Relaxed surfaces of Zr4N5 (C2/m)

Miller indices refer to the conventional cell with roughly a = 10.8 Å, b = 3.2 Å, c = 8.1 Å, beta = 122.2°. A slab's termination, or an adsorbate's site, needn't be the most stable one. Unless it was free, the lattice is the bulk crystal's, which may come from another functional.

A (31-2) slab (25 N and 20 Zr atoms), relaxed in r2SCAN:
45
Lattice="7.1048 0 0 -0.3238 7.2339 0 0 0 24.809" pbc="T T F"
N 2.512 6.128 7.394
Zr 2.231 0.899 7.707
N 7.096 0.001 7.827
N 1.159 2.939 7.811
Zr 6.238 2.193 7.937
N 5.663 4.373 7.947
Zr 0.674 5.155 7.871
Zr 4.578 6.295 7.947
N 4.324 1.212 8.006
N 2.109 0.92 9.766
Zr 1.548 3.068 9.967
N 0.583 5.101 10.006
Zr 0.204 0.029 10.083
N 6.369 2.141 10.068
Zr 5.43 4.244 10.122
N 4.806 6.404 10.087
Zr 4.144 1.21 10.213
N 3.581 3.311 10.374
N 1.348 3.044 12.146
Zr 0.781 5.19 12.241
N 4.422 1.296 12.442
Zr 6.594 2.126 12.357
N 5.642 4.244 12.404
N -0.243 7.192 12.367
Zr 4.69 6.362 12.452
Zr 3.399 3.298 12.568
N 2.831 5.444 12.663
N 0.598 5.177 14.435
Zr 0.359 0.045 14.596
Zr 4.299 1.226 14.726
N 6.478 2.085 14.722
Zr 5.854 4.244 14.687
N 4.915 6.348 14.741
N 3.597 3.387 14.803
Zr 2.631 5.421 14.842
N 2.395 0.335 15.043
N 0.179 0.042 16.803
Zr 6.706 2.193 16.862
Zr 3.505 3.334 16.938
N 5.621 4.116 16.862
Zr 5.047 6.295 16.872
N 4.512 1.253 16.982
N 3.02 5.549 16.998
Zr 2.272 0.356 17.102
N 1.667 2.36 17.415

A (31-2) slab with N3Zr2 beyond the crystal's formula (48 N and 38 Zr atoms), relaxed in r2SCAN:
86
Lattice="7.1048 0 0 -0.6476 14.4677 0 0 0 24.809" pbc="T T F"
N 2.179 13.34 7.434
Zr 2.227 0.889 7.709
N 0.136 7.215 7.705
Zr 1.833 8.447 7.665
N 1.161 2.954 7.758
Zr 0.306 4.99 7.797
N 0.847 10.239 7.796
N -0.639 14.45 7.828
N 5.665 4.156 7.945
Zr 5.814 9.455 7.871
N 5.336 11.585 7.948
Zr 0.338 12.404 7.906
N 4.312 1.161 8.002
Zr 6.217 2.051 7.969
N 3.953 8.536 7.952
Zr 4.219 13.483 7.995
N 1.772 8.229 9.719
N 2.09 0.939 9.77
Zr 1.526 3.089 9.938
N 0.471 5.068 9.923
Zr -0.159 7.248 9.907
Zr 5.287 4.404 10.024
N 6.026 9.349 10.013
Zr 1.244 10.329 10.024
N 0.256 12.321 10.043
Zr 0.224 0 10.132
N 6.329 2.096 10.074
Zr 3.835 8.343 10.055
Zr 5.094 11.43 10.143
N 4.481 13.618 10.121
Zr 4.136 1.197 10.25
N 3.544 3.31 10.328
N 4.898 6.463 10.296
N 3.272 10.519 10.428
N 1.322 3.094 12.099
Zr 0.759 5.272 12.212
N 1.031 10.26 12.158
Zr 6.598 2.15 12.347
Zr 6.257 9.296 12.334
Zr 0.461 12.412 12.268
N 4.415 1.298 12.435
N 5.613 4.256 12.356
N -0.232 7.205 12.356
N -0.559 14.424 12.374
Zr 3.395 3.311 12.541
Zr 4.703 6.426 12.475
N 4.088 8.517 12.453
N 5.348 11.466 12.453
Zr 4.363 13.572 12.462
Zr 3.096 10.45 12.597
N 2.825 5.462 12.651
N 2.534 12.628 12.71
N 0.584 5.203 14.381
N 6.062 9.259 14.513
N 0.312 12.412 14.481
Zr 0.367 0.058 14.559
Zr 4.28 1.254 14.677
N 6.48 2.105 14.688
Zr 5.867 4.292 14.666
N 4.631 13.626 14.735
N 3.599 3.401 14.766
Zr 2.612 5.393 14.785
N 4.935 6.374 14.796
Zr 0.02 7.38 14.754
Zr 5.674 11.319 14.785
Zr 4.015 8.474 14.902
N 3.385 10.654 14.886
Zr 2.329 12.633 14.871
N 2.414 0.315 15.039
N 2.083 7.493 15.09
N 0.192 0.094 16.807
Zr 6.741 2.239 16.814
Zr 4.744 13.671 16.84
Zr 3.518 3.318 16.903
N 5.625 4.137 16.861
Zr 5.147 6.267 16.938
N -0.097 7.186 16.857
N 5.296 11.566 16.864
N 4.495 1.272 16.981
N 3.009 5.483 17.013
Zr 3.55 10.732 17.012
Zr 2.276 0.365 17.1
Zr 2.023 7.275 17.144
N 3.719 8.507 17.104
N 2.695 12.768 17.051
N 1.677 2.382 17.375

A (31-2) slab with N beyond the crystal's formula (46 N and 36 Zr atoms), relaxed in r2SCAN:
82
Lattice="7.1048 0 0 -0.6476 14.4677 0 0 0 24.809" pbc="T T F"
N 2.192 13.332 7.435
Zr 1.801 8.53 7.603
Zr 2.302 0.895 7.709
N 1.153 2.711 7.729
N -0.079 7.645 7.693
Zr 5.811 9.455 7.836
N 0.916 10.33 7.817
Zr 6.379 1.865 7.913
N 3.936 8.597 7.926
Zr 0.352 12.405 7.94
N 6.441 14.425 7.891
N 4.357 1.207 7.965
N 5.358 11.63 7.976
Zr 4.215 13.463 8.028
Zr -0.137 7.17 9.675
N 1.758 8.191 9.664
N 2.135 0.942 9.78
Zr 1.476 3.238 9.763
N 6.393 2.132 10.038
Zr 3.838 8.331 9.989
N 6.029 9.324 9.972
Zr 1.228 10.307 10.016
N 0.376 5.088 10.071
N 0.263 12.324 10.083
N 4.472 13.633 10.143
Zr 0.292 0.025 10.175
Zr 4.153 1.255 10.22
Zr 5.097 11.458 10.172
N 3.566 3.364 10.269
Zr 5.411 4.398 10.274
N 4.888 6.439 10.291
N 3.274 10.509 10.415
N 1.326 3.119 12.033
Zr 0.784 5.316 12.244
N 1.025 10.248 12.154
Zr 6.269 9.237 12.349
Zr 0.521 12.399 12.315
N 4.413 1.324 12.402
Zr 6.642 2.148 12.359
N 5.604 4.26 12.368
N -0.256 7.21 12.406
N 4.112 8.512 12.403
N 5.356 11.462 12.441
Zr 4.318 13.574 12.45
N -0.557 14.398 12.407
Zr 3.335 3.323 12.494
Zr 4.691 6.486 12.46
Zr 3.072 10.407 12.565
N 2.831 5.475 12.655
N 2.529 12.603 12.776
N 0.582 5.213 14.394
N 6.073 9.283 14.518
Zr 5.55 11.325 14.535
N 0.289 12.358 14.54
Zr 0.35 -0.001 14.589
Zr 4.212 1.23 14.634
Zr 5.863 4.264 14.637
N 6.488 2.089 14.666
N 3.593 3.398 14.726
N 3.479 10.634 14.738
Zr 2.628 5.415 14.793
N 4.931 6.398 14.837
Zr 0.018 7.391 14.82
N 4.568 13.591 14.771
N 2.369 0.312 15.029
Zr 2.38 12.485 15.046
N 2.098 7.531 15.145
Zr 3.993 8.552 15.134
N 0.146 0.048 16.844
Zr 6.746 2.259 16.781
N 5.603 4.092 16.833
N 4.52 1.297 16.918
Zr 3.504 3.317 16.869
N -0.081 7.125 16.883
Zr 4.582 13.857 16.896
N 2.94 5.392 16.992
Zr 5.149 6.267 16.973
Zr 2.202 0.359 17.1
N 3.934 8.078 17.116
N 2.703 13.011 17.08
Zr 2.055 7.192 17.206
N 1.664 2.39 17.374
